Relaxed structures: Pnma Ni2Si(101) on I4/mcm Mo2B(101)

2 cells of Ni2Si(101) on 3 of Mo2B(101), with [010] along [10-1]; the film is strained by −1.4% and −2.9% in the plane and +2.7% along its normal. The learned potential PET-MAD placed the film on the substrate, for up to three pairs of terminations. DFT then relaxed up to 6 Å on each side of the interface, with the rest of the substrate held and the rest of the film rigid, and the same atoms of each slab alone.

The interface (21 B, 42 Mo, 48 Ni and 24 Si atoms), relaxed in r2SCAN+rVV10:
135
Lattice="5.8119 4.4086 0 -7.9222 4.4086 0 0 0 38.4" pbc="T T F"
Mo -6.87 3.886 7.37
Mo -2.292 3.886 7.37
Mo 2.286 3.886 7.37
B -2.538 1.581 7.672
B 2.04 1.581 7.672
B -1.305 5.99 7.672
Mo -0.159 2.227 7.808
Mo -3.503 6.636 7.808
Mo 1.075 6.636 7.808
Mo -4.626 4.545 8.987
Mo -0.048 4.545 8.987
Mo 4.53 4.545 8.987
B 1.059 0.849 9.193
B -2.285 5.257 9.193
B 2.293 5.257 9.193
Mo -2.448 2.866 9.621
Mo 2.13 2.866 9.621
Mo -1.214 7.274 9.621
Mo -0.198 2.125 10.79
Mo -3.542 6.533 10.79
Mo 1.036 6.533 10.79
B -3.68 4.168 11.17
B 0.898 4.168 11.17
B 5.477 4.168 11.17
Mo -5.923 4.781 11.379
Mo -1.345 4.781 11.379
Mo 3.233 4.781 11.379
Mo -2.549 2.719 12.603
Mo 2.029 2.719 12.603
Mo -1.315 7.127 12.603
B -4.838 3.276 12.892
B -0.259 3.276 12.892
B 4.319 3.276 12.892
Mo -0.34 0.921 13.181
Mo -3.684 5.33 13.181
Mo 0.894 5.33 13.181
Mo -5.993 4.678 14.402
Mo -1.415 4.68 14.379
Mo 3.156 4.702 14.412
B -1.492 2.341 14.71
B -4.844 6.73 14.689
B -0.296 6.73 14.745
Mo -3.78 2.88 14.997
Mo 0.792 2.871 14.994
Mo -2.566 7.33 14.975
Mo -0.468 0.844 16.238
Mo -3.752 5.235 16.174
Mo 0.796 5.214 16.177
B -1.468 5.859 16.357
B 1.818 1.415 16.467
B 3.028 5.77 16.566
Mo 3.03 3.416 16.764
Mo -6.145 3.463 16.815
Mo -1.539 3.469 16.817
Mo -3.848 2.853 17.99
Mo -2.636 7.151 18.014
Mo 0.701 2.742 18.148
B 1.986 4.924 18.137
B -7.309 4.84 18.341
Mo -4.913 5.423 18.393
Mo -0.385 5.503 18.384
B -2.694 4.874 18.501
Mo -1.618 1.157 18.585
Ni 2.936 3.511 19.401
Ni -6.295 3.506 19.621
Ni -1.56 3.554 19.593
Ni 1.655 5.727 20.009
Si 5.168 3.926 20.288
Ni -3.905 3.769 20.412
Ni -3.372 6.173 20.405
Si 2.145 1.681 20.517
Si 0.62 3.857 20.623
Ni -0.117 1.699 20.736
Ni -0.793 5.665 20.762
Si -2.407 2.017 21.126
Si 0.49 7.112 21.818
Si -2.445 4.853 21.985
Ni -1.93 7.354 22.163
Ni -4.837 5.112 22.282
Ni 1.518 2.709 22.482
Ni 4.441 4.928 22.522
Ni 1.817 5.237 22.469
Ni -0.978 3.182 22.553
Si -4.129 7.192 22.752
Si -7.084 5.026 22.855
Ni -3.49 3.231 23.115
Ni -0.586 5.539 23.25
Ni -5.888 3.466 23.965
Ni -3.002 5.686 24.078
Si -2.285 1.711 24.234
Si 0.632 3.944 24.236
Ni 2.869 3.987 24.449
Ni -0.063 1.825 24.54
Ni -5.437 5.861 24.582
Ni -2.505 8.081 24.561
Ni 1.344 6.013 24.95
Ni -1.591 3.798 24.955
Si -4.071 4.058 25.224
Si -1.166 6.314 25.275
Si -6.947 4.868 26.021
Si -4.041 7.072 26.021
Ni 1.403 2.904 26.282
Ni 4.309 5.109 26.282
Ni -3.042 2.725 26.728
Ni -0.136 4.929 26.728
Ni -2.674 5.262 26.669
Ni 0.232 7.466 26.669
Si -0.787 2.773 26.919
Si 2.119 4.977 26.919
Ni -5.111 5.463 27.242
Ni -2.205 7.667 27.242
Ni 0.381 1.241 28.087
Ni 3.287 3.446 28.087
Si -3.931 3.91 28.497
Si -1.025 6.114 28.497
Ni -1.682 3.962 28.642
Ni 1.224 6.166 28.642
Ni -2.052 1.431 28.651
Ni 0.854 3.635 28.651
Ni -6.154 3.821 28.93
Ni -3.248 6.025 28.93
Si 2.217 1.841 29.373
Si 5.123 4.045 29.373
Si -0.707 2.678 30.301
Si 2.199 4.883 30.301
Ni -3.091 2.803 30.447
Ni -0.185 5.007 30.447
Ni -4.601 4.793 30.701
Ni -1.695 6.997 30.701
Ni 0.804 0.687 30.752
Ni 3.71 2.892 30.752
Si -2.407 4.919 30.907
Si 0.499 7.123 30.907
Ni 1.319 3.025 31.098
Ni 4.225 5.229 31.098

The strained slab of Pnma Ni2Si(101) alone (48 Ni and 24 Si atoms), relaxed in r2SCAN+rVV10:
72
Lattice="5.8119 4.4086 0 -7.9222 4.4086 0 0 0 24" pbc="T T F"
Ni -1.546 3.73 6.493
Ni 1.355 5.93 6.493
Si 2.175 1.833 6.66
Si 5.091 4.023 6.655
Ni -1.037 6.068 6.849
Ni -3.938 3.856 6.855
Ni -6.459 4.168 6.891
Ni -3.56 6.366 6.891
Ni -0.034 1.718 7.168
Si -2.431 1.871 7.235
Ni 2.88 3.928 7.169
Si 0.481 4.067 7.231
Si -2.444 4.907 8.225
Si 0.46 7.109 8.225
Ni -4.931 5.164 8.643
Ni -2.026 7.369 8.643
Ni 1.444 2.795 8.921
Ni -1.095 3.127 8.931
Ni 4.349 5 8.921
Ni 1.809 5.33 8.931
Si 0.785 0.646 9.151
Si 3.691 2.85 9.151
Ni -3.543 3.333 9.531
Ni -0.637 5.538 9.533
Ni -5.96 3.503 10.365
Ni -3.054 5.707 10.365
Si -2.361 1.776 10.633
Si 0.545 3.98 10.633
Ni -0.113 1.831 10.878
Ni 2.793 4.035 10.878
Ni -5.486 5.897 10.95
Ni -2.581 8.102 10.95
Ni -1.642 3.842 11.326
Ni 1.264 6.047 11.326
Si -4.131 4.107 11.6
Si -1.225 6.312 11.601
Si -7.009 4.891 12.389
Si -4.103 7.095 12.389
Ni 1.342 2.927 12.651
Ni 4.247 5.131 12.651
Ni -2.736 5.285 13.037
Ni 0.17 7.489 13.037
Ni -3.104 2.748 13.096
Ni -0.198 4.952 13.096
Si -0.849 2.796 13.287
Si 2.057 5 13.287
Ni -5.173 5.485 13.61
Ni -2.267 7.69 13.61
Ni 0.319 1.264 14.456
Ni 3.225 3.469 14.456
Si -3.993 3.932 14.865
Si -1.087 6.137 14.865
Ni -2.114 1.453 15.019
Ni 0.792 3.658 15.019
Ni -1.744 3.984 15.01
Ni 1.162 6.189 15.01
Ni -6.216 3.844 15.298
Ni -3.31 6.048 15.298
Si 2.155 1.864 15.742
Si 5.061 4.068 15.742
Si -0.769 2.701 16.669
Si 2.137 4.905 16.669
Ni -3.153 2.826 16.815
Ni -0.247 5.03 16.815
Ni 0.742 0.71 17.121
Ni 3.648 2.915 17.121
Ni -4.663 4.816 17.07
Ni -1.757 7.02 17.07
Si -2.469 4.941 17.275
Si 0.437 7.146 17.275
Ni 1.257 3.047 17.466
Ni 4.163 5.252 17.466

The interface (21 B, 42 Mo, 48 Ni and 24 Si atoms), relaxed in r2SCAN+rVV10:
135
Lattice="5.8119 4.4086 0 -7.9222 4.4086 0 0 0 38.4" pbc="T T F"
Mo -6.87 3.886 7.318
Mo -2.292 3.886 7.318
Mo 2.286 3.886 7.318
B -2.538 1.581 7.62
B 2.04 1.581 7.62
B -1.305 5.99 7.62
Mo -0.159 2.227 7.756
Mo -3.503 6.636 7.756
Mo 1.075 6.636 7.756
Mo -4.626 4.545 8.936
Mo -0.048 4.545 8.936
Mo 4.53 4.545 8.936
B 1.059 0.849 9.141
B -2.285 5.257 9.141
B 2.293 5.257 9.141
Mo -2.448 2.866 9.569
Mo 2.13 2.866 9.569
Mo -1.214 7.274 9.569
Mo -0.198 2.125 10.738
Mo -3.542 6.533 10.738
Mo 1.036 6.533 10.738
B -3.68 4.168 11.118
B 0.898 4.168 11.118
B 5.477 4.168 11.118
Mo -5.923 4.781 11.328
Mo -1.345 4.781 11.328
Mo 3.233 4.781 11.328
Mo -2.549 2.719 12.551
Mo 2.029 2.719 12.551
Mo -1.315 7.127 12.551
B -4.838 3.276 12.84
B -0.259 3.276 12.84
B 4.319 3.276 12.84
Mo -0.34 0.921 13.129
Mo -3.684 5.33 13.129
Mo 0.894 5.33 13.129
Mo -1.425 4.666 14.33
Mo 3.156 4.683 14.334
Mo -5.985 4.698 14.358
B -1.536 2.336 14.679
B -4.84 6.728 14.671
B -0.297 6.711 14.667
Mo -3.807 2.916 14.934
Mo 0.793 2.881 14.945
Mo -2.573 7.298 14.93
Mo -0.441 0.825 16.078
Mo 0.835 5.219 16.11
Mo -3.791 5.251 16.249
B -1.485 5.862 16.305
B 3.103 5.841 16.366
B 1.795 1.362 16.503
Mo -6.11 3.418 16.715
Mo -1.586 3.511 16.767
Mo 3.016 3.455 16.754
Mo -3.857 2.791 17.999
Mo 0.701 2.819 18.004
B -7.217 4.881 18.031
Mo -2.621 7.191 18.043
B 1.838 4.928 18.286
Mo -0.437 5.487 18.286
Mo -1.569 1.028 18.35
Mo -5.03 5.473 18.539
B -2.784 4.91 18.584
Si -1.524 3.417 19.521
Ni -6.255 3.484 19.455
Si 2.924 3.544 19.462
Si 0.442 0.987 20.033
Ni 0.551 4.12 20.198
Ni -2.779 1.693 20.294
Ni -3.74 3.942 20.319
Ni -1.443 5.694 20.478
Si 0.861 6.308 20.457
Ni -3.698 6.378 20.488
Ni 4.524 4.348 20.921
Ni 1.826 2.328 21.02
Ni -0.754 2.432 21.634
Si -4.988 5.019 21.911
Ni 2.09 4.706 22.01
Si -2.129 7.249 22.028
Ni 0.086 7.355 22.259
Ni -0.316 4.803 22.433
Ni -3.182 2.651 22.452
Ni -2.832 5.151 22.475
Ni 0.704 0.564 22.688
Ni 3.57 2.781 22.807
Si 1.033 3.011 23.041
Si 4.037 5.247 22.985
Si -1.774 3.765 23.84
Si 1.109 6.003 23.826
Ni -4.33 4.045 24.092
Ni -1.339 6.292 24.096
Ni 2.1 1.683 24.537
Ni -0.445 1.998 24.504
Ni 5.018 3.886 24.524
Ni 2.469 4.235 24.515
Si -6.478 3.94 24.742
Si -3.546 6.109 24.714
Ni -2.882 2.217 25.088
Ni 0.026 4.407 25.08
Ni -2.381 4.57 25.944
Ni 0.525 6.774 25.944
Si 1.206 2.862 26.271
Si 4.112 5.067 26.271
Ni 0.552 0.707 26.451
Ni 3.458 2.911 26.451
Ni -4.813 4.76 26.452
Ni -1.907 6.964 26.452
Ni -0.971 2.711 26.903
Ni 1.935 4.915 26.903
Si -3.458 2.974 27.19
Si -0.552 5.179 27.19
Si -6.299 3.703 27.88
Si -3.393 5.907 27.88
Ni 2.036 1.77 28.185
Ni 4.942 3.974 28.185
Ni -2.036 4.116 28.617
Ni 0.87 6.32 28.617
Ni -2.431 1.62 28.692
Ni 0.475 3.824 28.692
Si -0.179 1.672 28.983
Si 2.727 3.876 28.983
Ni -4.452 4.285 29.086
Ni -1.546 6.489 29.086
Ni -6.891 4.487 29.96
Ni -3.985 6.691 29.96
Ni 1.491 2.489 30.514
Ni 4.397 4.693 30.514
Si -3.315 2.791 30.552
Ni -1.103 2.892 30.597
Si -0.409 4.995 30.552
Ni 1.804 5.097 30.597
Ni -2.664 4.95 30.897
Ni 0.242 7.154 30.897
Si -5.073 5.11 31.162
Si -2.167 7.314 31.162

The strained slab of Pnma Ni2Si(101) alone (48 Ni and 24 Si atoms), relaxed in r2SCAN+rVV10:
72
Lattice="5.8119 4.4086 0 -7.9222 4.4086 0 0 0 25.6" pbc="T T F"
Si -0.139 1.579 7.143
Si 2.767 3.784 7.144
Ni -2.541 1.725 7.347
Ni 0.365 3.929 7.347
Ni -4.096 3.773 7.608
Si -1.887 3.879 7.603
Ni -1.191 5.977 7.608
Si 1.018 6.084 7.6
Ni -6.725 4.224 7.727
Ni -3.819 6.428 7.727
Ni 1.667 2.214 8.351
Ni 4.573 4.418 8.351
Ni -0.773 2.41 9.195
Ni 2.132 4.615 9.195
Si -5.021 4.991 9.2
Si -2.115 7.196 9.2
Ni -2.756 5.022 9.472
Ni 0.151 7.225 9.47
Ni -3.172 2.553 9.657
Ni -0.266 4.757 9.657
Ni -7.229 4.886 10.122
Ni -4.323 7.091 10.122
Si 1.081 2.983 10.398
Si 3.987 5.188 10.398
Si -1.82 3.787 11.111
Si 1.086 5.992 11.111
Ni -4.316 4.059 11.279
Ni -1.41 6.264 11.28
Ni -0.459 1.996 11.818
Ni 2.446 4.2 11.818
Ni 2.104 1.632 11.867
Ni 5.01 3.836 11.867
Si -6.457 3.864 12.06
Si -3.55 6.068 12.059
Ni -2.899 2.192 12.362
Ni 0.007 4.397 12.362
Ni -2.379 4.528 13.242
Ni 0.526 6.732 13.242
Si 1.208 2.82 13.569
Si 4.114 5.025 13.569
Ni 0.554 0.665 13.749
Ni 3.46 2.869 13.749
Ni -4.812 4.718 13.75
Ni -1.906 6.922 13.75
Ni -0.969 2.669 14.201
Ni 1.937 4.873 14.201
Si -3.456 2.933 14.488
Si -0.55 5.137 14.488
Si -6.297 3.661 15.178
Si -3.391 5.865 15.178
Ni 2.038 1.728 15.482
Ni 4.944 3.933 15.482
Ni -2.034 4.074 15.915
Ni 0.872 6.278 15.915
Ni -2.429 1.578 15.99
Ni 0.477 3.782 15.99
Si -0.178 1.63 16.281
Si 2.728 3.834 16.281
Ni -4.451 4.243 16.384
Ni -1.545 6.447 16.384
Ni -6.889 4.445 17.258
Ni -3.984 6.649 17.258
Ni 1.493 2.447 17.812
Ni 4.399 4.652 17.812
Si -3.313 2.749 17.85
Ni -1.101 2.85 17.895
Si -0.407 4.953 17.85
Ni 1.805 5.055 17.895
Ni -2.663 4.908 18.195
Ni 0.243 7.112 18.195
Si -5.072 5.068 18.46
Si -2.166 7.272 18.46

The interface (21 B, 42 Mo, 48 Ni and 24 Si atoms), relaxed in r2SCAN+rVV10:
135
Lattice="5.8119 4.4086 0 -7.9222 4.4086 0 0 0 38.4" pbc="T T F"
Mo -6.87 3.886 7.15
Mo -2.292 3.886 7.15
Mo 2.286 3.886 7.15
B -2.538 1.581 7.452
B 2.04 1.581 7.452
B -1.305 5.99 7.452
Mo -0.159 2.227 7.588
Mo -3.503 6.636 7.588
Mo 1.075 6.636 7.588
Mo -4.626 4.545 8.767
Mo -0.048 4.545 8.767
Mo 4.53 4.545 8.767
B 1.059 0.849 8.972
B -2.285 5.257 8.972
B 2.293 5.257 8.972
Mo -2.448 2.866 9.4
Mo 2.13 2.866 9.4
Mo -1.214 7.274 9.4
Mo -0.198 2.125 10.569
Mo -3.542 6.533 10.569
Mo 1.036 6.533 10.569
B -3.68 4.168 10.95
B 0.898 4.168 10.95
B 5.477 4.168 10.95
Mo -5.923 4.781 11.159
Mo -1.345 4.781 11.159
Mo 3.233 4.781 11.159
Mo -2.549 2.719 12.383
Mo 2.029 2.719 12.383
Mo -1.315 7.127 12.383
B -4.838 3.276 12.672
B -0.259 3.276 12.672
B 4.319 3.276 12.672
Mo -0.34 0.921 12.961
Mo -3.684 5.33 12.961
Mo 0.894 5.33 12.961
Mo -5.991 4.722 14.18
Mo -1.414 4.712 14.192
Mo 3.165 4.723 14.192
B -1.462 2.388 14.433
B 3.127 2.392 14.409
B -0.213 6.784 14.405
Mo -3.765 2.877 14.789
Mo 0.8 2.885 14.779
Mo -2.522 7.324 14.774
Mo 0.767 5.232 15.944
Mo -3.792 5.257 15.884
Mo -0.523 0.862 15.979
B 1.679 1.411 16.331
B -1.604 5.768 16.347
B 2.999 5.755 16.396
Mo -6.14 3.421 16.513
Mo 3.002 3.422 16.542
Mo -1.543 3.425 16.609
Mo -3.86 2.848 17.815
Mo -2.652 7.286 17.829
B 0.683 0.597 17.856
B -2.617 4.979 17.922
B 1.969 4.958 17.924
Mo 0.673 2.896 18.072
Mo -4.953 5.487 18.098
Mo -0.29 5.497 18.189
Mo -1.631 1.146 18.415
Si -6.292 3.627 19.216
Si 2.997 3.478 19.34
Ni -1.725 3.686 19.458
Ni 1.728 5.316 19.93
Si -3.471 6.009 19.974
Ni -4.232 3.91 20.086
Ni -1.327 6.213 20.193
Ni -5.881 5.953 20.332
Ni -2.706 8.253 20.259
Si -0.293 1.9 20.491
Si -0.125 4.574 21.139
Si -2.974 2.45 21.203
Ni -2.641 4.88 21.736
Ni 0.276 7.114 21.697
Ni 4.052 5.106 21.986
Ni -4.205 6.985 21.993
Ni 1.169 2.945 22.065
Ni -7.156 4.822 22.078
Si -4.9 4.838 22.249
Si -1.96 7.067 22.295
Ni 1.633 5.327 22.534
Ni -1.242 3.091 22.55
Ni -3.678 3.279 23.389
Ni -0.77 5.462 23.374
Si 2.801 3.791 23.668
Si -0.096 1.591 23.761
Ni -6.112 3.458 24.027
Ni 5.041 3.85 23.966
Ni -3.202 5.676 24.027
Ni -5.758 6.047 23.966
Ni -2.293 1.444 24.391
Ni 0.626 3.661 24.412
Si -1.861 3.896 24.646
Si 1.053 6.089 24.629
Si -4.734 4.674 25.45
Si -1.828 6.878 25.45
Ni -7.208 4.933 25.724
Ni -4.302 7.137 25.724
Ni -3.376 2.877 26.123
Ni -0.47 5.081 26.123
Ni -0.838 2.549 26.162
Ni 2.068 4.753 26.162
Si 1.425 2.595 26.337
Si 4.33 4.799 26.337
Ni -2.908 5.284 26.715
Ni -0.002 7.488 26.715
Ni -5.321 5.452 27.534
Ni -2.415 7.657 27.534
Si -1.72 3.723 27.937
Si 1.186 5.927 27.937
Ni 0.162 1.241 28.034
Ni 3.068 3.446 28.034
Ni -2.37 1.562 28.102
Ni 0.536 3.766 28.102
Ni -3.933 3.621 28.427
Ni -1.027 5.825 28.427
Si -6.415 3.879 28.876
Si -3.509 6.083 28.876
Si 1.682 2.258 29.461
Si 4.588 4.462 29.461
Ni -0.874 2.608 29.882
Ni 2.032 4.812 29.882
Ni -2.395 4.611 30.157
Ni 0.511 6.816 30.157
Ni -4.909 4.911 30.27
Ni -2.003 7.115 30.27
Si -3.11 2.538 30.447
Si -0.205 4.742 30.447
Ni 0.563 0.714 30.663
Ni 3.469 2.919 30.663
Ni 1.045 3.097 31.352
Ni 3.95 5.301 31.352

The strained slab of Pnma Ni2Si(101) alone (48 Ni and 24 Si atoms), relaxed in r2SCAN+rVV10:
72
Lattice="5.8119 4.4086 0 -7.9222 4.4086 0 0 0 25.6" pbc="T T F"
Si -6.463 3.906 6.982
Si -3.559 6.113 6.983
Ni -1.617 3.555 7.197
Ni -4.255 4.013 7.188
Ni 1.29 5.759 7.197
Ni -1.349 6.216 7.188
Ni -5.774 6.012 7.487
Ni -2.866 8.217 7.487
Si 2.618 4.004 7.65
Si -0.288 1.801 7.651
Si -3.114 2.509 8.495
Si -0.207 4.713 8.494
Ni -2.691 4.968 8.894
Ni 0.215 7.173 8.894
Ni 1.131 2.948 9.232
Ni -7.153 4.812 9.221
Ni 4.036 5.152 9.231
Ni -4.247 7.017 9.221
Si -4.899 4.859 9.43
Si -1.993 7.064 9.43
Ni -1.3 3.136 9.814
Ni 1.605 5.34 9.814
Ni -3.717 3.303 10.636
Ni -0.811 5.507 10.636
Si -0.12 1.585 10.945
Si 2.786 3.789 10.945
Ni 2.137 1.63 11.172
Ni -6.148 3.493 11.219
Ni 5.043 3.835 11.172
Ni -3.242 5.697 11.219
Ni -2.308 1.447 11.614
Ni 0.598 3.652 11.614
Si -1.893 3.916 11.889
Si 1.012 6.121 11.889
Si -4.753 4.671 12.665
Si -1.847 6.875 12.665
Ni -7.226 4.93 12.939
Ni -4.32 7.135 12.939
Ni -3.395 2.874 13.338
Ni -0.489 5.079 13.338
Ni -0.857 2.547 13.378
Ni 2.049 4.751 13.378
Si 1.406 2.592 13.553
Si 4.312 4.796 13.553
Ni -2.927 5.281 13.93
Ni -0.021 7.486 13.93
Ni -5.339 5.45 14.749
Ni -2.433 7.654 14.749
Ni 0.143 1.239 15.249
Ni 3.049 3.443 15.249
Si -1.738 3.721 15.152
Si 1.167 5.925 15.152
Ni -2.388 1.559 15.317
Ni 0.518 3.763 15.317
Ni -3.952 3.618 15.642
Ni -1.046 5.823 15.642
Si -6.434 3.877 16.091
Si -3.528 6.081 16.091
Si 1.663 2.255 16.676
Si 4.569 4.46 16.676
Ni -0.893 2.605 17.097
Ni 2.013 4.809 17.097
Ni -2.413 4.609 17.372
Ni 0.493 6.813 17.372
Ni -4.928 4.908 17.485
Ni -2.022 7.112 17.485
Si -3.129 2.536 17.662
Si -0.223 4.74 17.662
Ni 0.545 0.712 17.878
Ni 3.451 2.916 17.878
Ni 1.026 3.094 18.567
Ni 3.932 5.299 18.567
